Relaxed structures from a DFT study of Ge on Ru's site at the coherent twin boundary on (10-12) in Ru (P63/mmc)

They can include metastable forms and reference structures, such as a clean host or a free molecule. Learned potentials proposed many of the starting structures, and made any amorphous part.

A guest at one site (GeRu263), relaxed in r2SCAN:
264
Lattice="8.1128 -6.3332 0 8.1128 6.3332 0 0 0 34.8499" pbc="T T T"
Ru 8.113 5.919 0.44
Ru 2.707 -0.404 0.46
Ru 5.409 -0.398 0.462
Ru 8.113 -0.397 0.461
Ru 10.817 -0.398 0.462
Ru 13.519 -0.404 0.46
Ru 5.385 -4.158 0.987
Ru 10.841 -4.158 0.987
Ge 8.113 -4.144 0.979
Ru 5.389 2.188 0.978
Ru 8.113 2.182 0.98
Ru 10.837 2.188 0.978
Ru 4.056 -2.137 2.021
Ru 6.755 -2.121 2.039
Ru 9.47 -2.121 2.039
Ru 12.169 -2.137 2.021
Ru 6.761 4.188 2.016
Ru 9.465 4.188 2.016
Ru 1.373 0.444 2.569
Ru 14.852 0.444 2.569
Ru 4.056 0.454 2.56
Ru 6.764 0.463 2.56
Ru 9.462 0.463 2.56
Ru 12.17 0.454 2.56
Ru 5.408 -3.86 3.622
Ru 10.817 -3.86 3.622
Ru 8.113 -3.843 3.64
Ru 5.408 2.477 3.619
Ru 8.113 2.467 3.612
Ru 10.818 2.477 3.619
Ru 2.693 -1.26 4.102
Ru 5.404 -1.27 4.119
Ru 8.113 -1.278 4.1
Ru 10.821 -1.27 4.119
Ru 13.533 -1.26 4.102
Ru 8.113 5.064 4.108
Ru 1.353 0.722 5.196
Ru 4.056 0.721 5.195
Ru 6.759 0.72 5.191
Ru 9.466 0.72 5.191
Ru 12.17 0.721 5.195
Ru 14.873 0.722 5.196
Ru 4.058 -3.032 5.72
Ru 6.76 -3.029 5.732
Ru 9.466 -3.029 5.732
Ru 12.167 -3.032 5.72
Ru 6.762 3.301 5.724
Ru 9.464 3.301 5.724
Ru 2.705 -1.038 6.69
Ru 5.41 -1.039 6.687
Ru 8.113 -1.031 6.692
Ru 10.816 -1.039 6.687
Ru 13.521 -1.038 6.69
Ru 8.113 5.298 6.69
Ru 8.113 -4.636 7.334
Ru 2.704 1.695 7.335
Ru 5.409 1.703 7.335
Ru 8.113 1.685 7.32
Ru 10.817 1.703 7.335
Ru 13.521 1.695 7.335
Ru 4.056 -2.747 8.642
Ru 6.76 -2.744 8.648
Ru 9.465 -2.744 8.648
Ru 12.169 -2.747 8.642
Ru 1.349 -0.157 8.639
Ru 4.061 -0.158 8.638
Ru 6.753 -0.156 8.641
Ru 9.472 -0.156 8.641
Ru 12.165 -0.158 8.638
Ru 14.876 -0.157 8.639
Ru 6.761 3.588 8.647
Ru 9.465 3.588 8.647
Ru 5.408 1.696 9.95
Ru 10.818 1.696 9.95
Ru 8.113 -4.638 9.953
Ru 2.704 1.692 9.953
Ru 8.113 1.688 9.955
Ru 13.522 1.692 9.953
Ru 2.705 -1.034 10.589
Ru 5.408 -1.033 10.593
Ru 8.113 -1.029 10.589
Ru 10.817 -1.033 10.593
Ru 13.521 -1.034 10.589
Ru 8.113 5.301 10.592
Ru 4.057 -3.031 11.561
Ru 6.761 -3.03 11.56
Ru 9.465 -3.03 11.56
Ru 12.169 -3.031 11.561
Ru 6.761 3.303 11.559
Ru 9.465 3.303 11.559
Ru 1.352 0.721 12.092
Ru 4.056 0.721 12.092
Ru 6.76 0.721 12.093
Ru 9.465 0.721 12.093
Ru 12.169 0.721 12.092
Ru 14.873 0.721 12.092
Ru 2.704 -1.27 13.169
Ru 5.409 -1.269 13.17
Ru 8.113 -1.269 13.17
Ru 10.817 -1.269 13.17
Ru 13.521 -1.27 13.169
Ru 8.113 5.063 13.17
Ru 5.409 -3.859 13.665
Ru 8.113 -3.858 13.664
Ru 10.817 -3.859 13.665
Ru 5.408 2.475 13.664
Ru 8.113 2.475 13.664
Ru 10.817 2.475 13.664
Ru 1.352 0.456 14.722
Ru 4.056 0.456 14.722
Ru 6.761 0.456 14.722
Ru 9.465 0.456 14.722
Ru 12.169 0.456 14.722
Ru 14.874 0.456 14.722
Ru 4.056 -2.137 15.262
Ru 6.761 -2.137 15.263
Ru 9.465 -2.137 15.263
Ru 12.169 -2.137 15.262
Ru 6.761 4.196 15.262
Ru 9.465 4.196 15.262
Ru 5.408 -4.145 16.299
Ru 8.113 -4.146 16.3
Ru 10.817 -4.145 16.299
Ru 5.409 2.188 16.299
Ru 8.113 2.188 16.3
Ru 10.817 2.188 16.299
Ru 2.704 -0.396 16.819
Ru 5.409 -0.396 16.818
Ru 8.113 -0.396 16.819
Ru 10.817 -0.396 16.818
Ru 13.522 -0.396 16.819
Ru 8.113 5.937 16.818
Ru 4.056 -2.417 17.885
Ru 6.761 -2.417 17.885
Ru 9.465 -2.417 17.885
Ru 12.169 -2.417 17.885
Ru 6.761 3.917 17.885
Ru 9.465 3.917 17.885
Ru 6.761 -5.001 18.404
Ru 9.465 -5.001 18.404
Ru 4.056 1.333 18.404
Ru 6.761 1.333 18.404
Ru 9.465 1.333 18.404
Ru 12.169 1.333 18.404
Ru 2.704 -0.675 19.441
Ru 5.409 -0.676 19.441
Ru 8.113 -0.676 19.441
Ru 10.817 -0.676 19.441
Ru 13.521 -0.675 19.441
Ru 8.113 5.657 19.442
Ru 5.408 -3.269 19.982
Ru 8.113 -3.269 19.982
Ru 10.817 -3.269 19.982
Ru 5.409 3.064 19.982
Ru 8.113 3.064 19.982
Ru 10.817 3.064 19.982
Ru 1.352 1.046 21.039
Ru 4.057 1.046 21.039
Ru 6.76 1.046 21.039
Ru 9.465 1.046 21.039
Ru 12.169 1.046 21.039
Ru 14.874 1.046 21.039
Ru 4.056 -1.543 21.534
Ru 6.76 -1.544 21.533
Ru 9.465 -1.544 21.533
Ru 12.169 -1.543 21.534
Ru 6.761 4.789 21.534
Ru 9.465 4.789 21.534
Ru 5.409 -3.534 22.613
Ru 8.113 -3.533 22.612
Ru 10.817 -3.534 22.613
Ru 5.408 2.8 22.612
Ru 8.113 2.799 22.613
Ru 10.817 2.8 22.612
Ru 8.113 -6.115 23.144
Ru 2.705 0.219 23.143
Ru 5.409 0.218 23.143
Ru 8.113 0.218 23.141
Ru 10.817 0.218 23.143
Ru 13.521 0.219 23.143
Ru 4.057 -1.779 24.113
Ru 6.76 -1.78 24.112
Ru 9.466 -1.78 24.112
Ru 12.169 -1.779 24.113
Ru 6.76 4.554 24.112
Ru 9.466 4.554 24.112
Ru 6.76 -4.511 24.755
Ru 9.465 -4.511 24.755
Ru 4.056 1.823 24.755
Ru 6.761 1.822 24.753
Ru 9.465 1.822 24.753
Ru 12.169 1.823 24.755
Ru 5.409 -2.658 26.062
Ru 8.113 -2.656 26.062
Ru 10.817 -2.658 26.062
Ru 2.704 -0.068 26.068
Ru 5.409 -0.07 26.062
Ru 8.113 -0.063 26.071
Ru 10.816 -0.07 26.062
Ru 13.522 -0.068 26.068
Ru 5.41 3.676 26.063
Ru 8.113 3.676 26.062
Ru 10.816 3.676 26.063
Ru 8.113 6.265 26.061
Ru 6.761 -4.51 27.373
Ru 9.464 -4.51 27.373
Ru 4.058 1.823 27.373
Ru 6.761 1.821 27.368
Ru 9.465 1.821 27.368
Ru 12.168 1.823 27.373
Ru 4.056 -1.783 28.012
Ru 6.76 -1.785 28.014
Ru 9.466 -1.785 28.014
Ru 12.169 -1.783 28.012
Ru 6.762 4.548 28.013
Ru 9.464 4.548 28.013
Ru 8.113 -6.113 28.989
Ru 2.705 0.214 28.979
Ru 5.409 0.214 28.983
Ru 8.113 0.215 28.977
Ru 10.816 0.214 28.983
Ru 13.521 0.214 28.979
Ru 5.408 -3.536 29.513
Ru 8.113 -3.537 29.515
Ru 10.817 -3.536 29.513
Ru 5.411 2.794 29.513
Ru 8.113 2.805 29.523
Ru 10.815 2.794 29.513
Ru 4.058 -1.547 30.591
Ru 6.761 -1.547 30.591
Ru 9.464 -1.547 30.591
Ru 12.168 -1.547 30.591
Ru 6.76 4.786 30.593
Ru 9.465 4.786 30.593
Ru 1.354 1.04 31.08
Ru 4.059 1.043 31.087
Ru 6.759 1.04 31.084
Ru 9.467 1.04 31.084
Ru 12.167 1.043 31.087
Ru 14.872 1.04 31.08
Ru 5.407 -3.276 32.141
Ru 8.113 -3.274 32.141
Ru 10.819 -3.276 32.141
Ru 8.113 3.059 32.144
Ru 5.409 3.066 32.152
Ru 10.816 3.066 32.152
Ru 2.709 -0.685 32.679
Ru 5.417 -0.69 32.695
Ru 8.113 -0.679 32.687
Ru 10.808 -0.69 32.695
Ru 13.516 -0.685 32.679
Ru 8.113 5.663 32.694
Ru 6.757 -5.021 33.703
Ru 9.468 -5.021 33.703
Ru 4.059 1.326 33.719
Ru 6.761 1.329 33.726
Ru 9.465 1.329 33.726
Ru 12.167 1.326 33.719
Ru 4.059 -2.42 34.245
Ru 6.759 -2.4 34.226
Ru 9.467 -2.4 34.226
Ru 12.167 -2.42 34.245
Ru 6.762 3.909 34.24
Ru 9.464 3.909 34.24

A guest at one site (GeRu263), relaxed in r2SCAN:
264
Lattice="8.1128 -6.3332 0 8.1128 6.3332 0 0 0 34.8499" pbc="T T T"
Ru 2.725 -0.398 0.462
Ru 5.382 -0.39 0.453
Ge 8.113 -0.398 0.462
Ru 10.843 -0.39 0.453
Ru 13.501 -0.398 0.462
Ru 8.113 5.937 0.46
Ru 8.113 -4.151 0.98
Ru 5.408 -4.147 0.979
Ru 10.817 -4.147 0.979
Ru 5.407 2.19 0.981
Ru 8.113 2.206 0.997
Ru 10.819 2.19 0.981
Ru 6.759 -2.157 2.034
Ru 9.466 -2.157 2.034
Ru 4.059 -2.137 2.016
Ru 12.167 -2.137 2.016
Ru 6.76 4.203 2.024
Ru 9.466 4.203 2.024
Ru 1.352 0.457 2.557
Ru 4.054 0.46 2.564
Ru 6.757 0.477 2.582
Ru 9.469 0.477 2.582
Ru 12.172 0.46 2.564
Ru 14.874 0.457 2.557
Ru 8.113 -3.857 3.617
Ru 5.419 -3.846 3.607
Ru 10.807 -3.846 3.607
Ru 5.403 2.48 3.621
Ru 8.113 2.464 3.606
Ru 10.822 2.48 3.621
Ru 2.703 -1.272 4.105
Ru 5.408 -1.265 4.112
Ru 8.113 -1.267 4.112
Ru 10.817 -1.265 4.112
Ru 13.523 -1.272 4.105
Ru 8.113 5.067 4.111
Ru 1.355 0.722 5.195
Ru 4.055 0.721 5.192
Ru 6.758 0.724 5.199
Ru 9.468 0.724 5.199
Ru 12.17 0.721 5.192
Ru 14.871 0.722 5.195
Ru 4.058 -3.029 5.723
Ru 6.762 -3.028 5.726
Ru 9.464 -3.028 5.726
Ru 12.168 -3.029 5.723
Ru 6.759 3.304 5.72
Ru 9.467 3.304 5.72
Ru 2.703 -1.029 6.691
Ru 5.407 -1.034 6.691
Ru 8.113 -1.026 6.688
Ru 10.819 -1.034 6.691
Ru 13.522 -1.029 6.691
Ru 8.113 5.294 6.685
Ru 8.113 -4.632 7.333
Ru 2.704 1.696 7.331
Ru 5.406 1.701 7.334
Ru 8.113 1.691 7.323
Ru 10.819 1.701 7.334
Ru 13.522 1.696 7.331
Ru 4.058 -2.746 8.647
Ru 6.759 -2.745 8.64
Ru 9.467 -2.745 8.64
Ru 12.167 -2.746 8.647
Ru 1.351 -0.156 8.642
Ru 4.057 -0.157 8.642
Ru 6.759 -0.156 8.642
Ru 9.466 -0.156 8.642
Ru 12.169 -0.157 8.642
Ru 14.875 -0.156 8.642
Ru 6.76 3.591 8.648
Ru 9.466 3.591 8.648
Ru 8.113 -4.636 9.946
Ru 5.408 1.696 9.949
Ru 8.113 1.695 9.947
Ru 10.818 1.696 9.949
Ru 2.704 1.694 9.952
Ru 13.522 1.694 9.952
Ru 2.704 -1.035 10.591
Ru 5.409 -1.034 10.592
Ru 8.113 -1.036 10.591
Ru 10.817 -1.034 10.592
Ru 13.522 -1.035 10.591
Ru 8.113 5.298 10.591
Ru 4.056 -3.032 11.56
Ru 6.76 -3.033 11.561
Ru 9.465 -3.033 11.561
Ru 12.169 -3.032 11.56
Ru 6.761 3.3 11.559
Ru 9.464 3.3 11.559
Ru 1.352 0.72 12.092
Ru 4.057 0.72 12.092
Ru 6.761 0.719 12.092
Ru 9.464 0.719 12.092
Ru 12.169 0.72 12.092
Ru 14.874 0.72 12.092
Ru 2.704 -1.27 13.17
Ru 5.409 -1.27 13.17
Ru 8.113 -1.27 13.17
Ru 10.817 -1.27 13.17
Ru 13.522 -1.27 13.17
Ru 8.113 5.063 13.169
Ru 5.408 -3.86 13.664
Ru 8.113 -3.859 13.664
Ru 10.817 -3.86 13.664
Ru 5.408 2.473 13.664
Ru 8.113 2.473 13.665
Ru 10.817 2.473 13.664
Ru 1.352 0.454 14.722
Ru 4.056 0.455 14.722
Ru 6.761 0.455 14.722
Ru 9.465 0.455 14.722
Ru 12.169 0.455 14.722
Ru 14.873 0.454 14.722
Ru 4.056 -2.138 15.262
Ru 6.761 -2.138 15.263
Ru 9.465 -2.138 15.263
Ru 12.169 -2.138 15.262
Ru 6.761 4.195 15.262
Ru 9.465 4.195 15.262
Ru 5.409 -4.147 16.299
Ru 8.113 -4.147 16.3
Ru 10.817 -4.147 16.299
Ru 5.409 2.186 16.3
Ru 8.113 2.187 16.299
Ru 10.817 2.186 16.3
Ru 2.704 -0.398 16.819
Ru 5.409 -0.398 16.818
Ru 8.113 -0.398 16.819
Ru 10.817 -0.398 16.818
Ru 13.521 -0.398 16.819
Ru 8.113 5.935 16.819
Ru 4.057 -2.418 17.885
Ru 6.761 -2.418 17.885
Ru 9.465 -2.418 17.885
Ru 12.169 -2.418 17.885
Ru 6.761 3.915 17.885
Ru 9.465 3.915 17.885
Ru 6.761 -5.002 18.405
Ru 9.465 -5.002 18.405
Ru 4.056 1.331 18.404
Ru 6.761 1.331 18.404
Ru 9.465 1.331 18.404
Ru 12.169 1.331 18.404
Ru 2.704 -0.677 19.441
Ru 5.409 -0.678 19.442
Ru 8.113 -0.677 19.441
Ru 10.817 -0.678 19.442
Ru 13.521 -0.677 19.441
Ru 8.113 5.656 19.442
Ru 5.408 -3.271 19.982
Ru 8.113 -3.271 19.983
Ru 10.817 -3.271 19.982
Ru 5.409 3.062 19.982
Ru 8.113 3.062 19.982
Ru 10.817 3.062 19.982
Ru 1.352 1.044 21.04
Ru 4.057 1.044 21.04
Ru 6.761 1.044 21.04
Ru 9.465 1.044 21.04
Ru 12.169 1.044 21.04
Ru 14.874 1.044 21.04
Ru 4.056 -1.545 21.534
Ru 6.761 -1.545 21.534
Ru 9.465 -1.545 21.534
Ru 12.169 -1.545 21.534
Ru 6.76 4.788 21.534
Ru 9.465 4.788 21.534
Ru 5.409 -3.536 22.613
Ru 8.113 -3.535 22.612
Ru 10.817 -3.536 22.613
Ru 5.408 2.798 22.612
Ru 8.113 2.798 22.612
Ru 10.817 2.798 22.612
Ru 8.113 -6.118 23.146
Ru 2.705 0.216 23.143
Ru 5.409 0.216 23.144
Ru 8.113 0.216 23.144
Ru 10.817 0.216 23.144
Ru 13.521 0.216 23.143
Ru 4.057 -1.782 24.113
Ru 6.761 -1.782 24.113
Ru 9.465 -1.782 24.113
Ru 12.168 -1.782 24.113
Ru 6.761 4.551 24.112
Ru 9.465 4.551 24.112
Ru 6.759 -4.512 24.754
Ru 9.466 -4.512 24.754
Ru 4.056 1.822 24.754
Ru 6.76 1.822 24.754
Ru 9.465 1.822 24.754
Ru 12.169 1.822 24.754
Ru 5.409 -2.659 26.064
Ru 8.113 -2.66 26.063
Ru 10.816 -2.659 26.064
Ru 2.704 -0.069 26.067
Ru 5.409 -0.069 26.062
Ru 8.113 -0.07 26.063
Ru 10.817 -0.069 26.062
Ru 13.522 -0.069 26.067
Ru 5.409 3.675 26.063
Ru 8.113 3.675 26.063
Ru 10.817 3.675 26.063
Ru 8.113 6.262 26.053
Ru 6.761 -4.517 27.369
Ru 9.465 -4.517 27.369
Ru 4.056 1.823 27.374
Ru 6.76 1.821 27.373
Ru 9.465 1.821 27.373
Ru 12.17 1.823 27.374
Ru 4.056 -1.785 28.016
Ru 6.762 -1.782 28.012
Ru 9.464 -1.782 28.012
Ru 12.17 -1.785 28.016
Ru 6.761 4.55 28.012
Ru 9.465 4.55 28.012
Ru 8.113 -6.112 28.994
Ru 2.702 0.213 28.978
Ru 5.408 0.216 28.98
Ru 8.113 0.217 28.982
Ru 10.818 0.216 28.98
Ru 13.523 0.213 28.978
Ru 5.41 -3.533 29.519
Ru 8.113 -3.537 29.512
Ru 10.816 -3.533 29.519
Ru 5.408 2.798 29.515
Ru 8.113 2.797 29.515
Ru 10.818 2.798 29.515
Ru 6.758 -1.55 30.589
Ru 9.467 -1.55 30.589
Ru 4.058 -1.547 30.595
Ru 12.168 -1.547 30.595
Ru 6.761 4.786 30.59
Ru 9.465 4.786 30.59
Ru 1.353 1.043 31.088
Ru 4.055 1.04 31.084
Ru 6.761 1.042 31.083
Ru 9.465 1.042 31.083
Ru 12.17 1.04 31.084
Ru 14.873 1.043 31.088
Ru 5.404 -3.273 32.138
Ru 10.822 -3.273 32.138
Ru 8.113 3.059 32.149
Ru 8.113 -3.263 32.154
Ru 5.42 3.05 32.153
Ru 10.806 3.05 32.153
Ru 2.704 -0.683 32.682
Ru 5.407 -0.68 32.683
Ru 8.113 -0.692 32.667
Ru 10.819 -0.68 32.683
Ru 13.522 -0.683 32.682
Ru 8.113 5.658 32.688
Ru 6.765 -5.011 33.724
Ru 9.461 -5.011 33.724
Ru 4.055 1.33 33.725
Ru 6.739 1.342 33.714
Ru 9.487 1.342 33.714
Ru 12.17 1.33 33.725
Ru 4.056 -2.42 34.241
Ru 6.757 -2.435 34.223
Ru 9.469 -2.435 34.223
Ru 12.17 -2.42 34.241
Ru 6.761 3.921 34.246
Ru 9.464 3.921 34.246
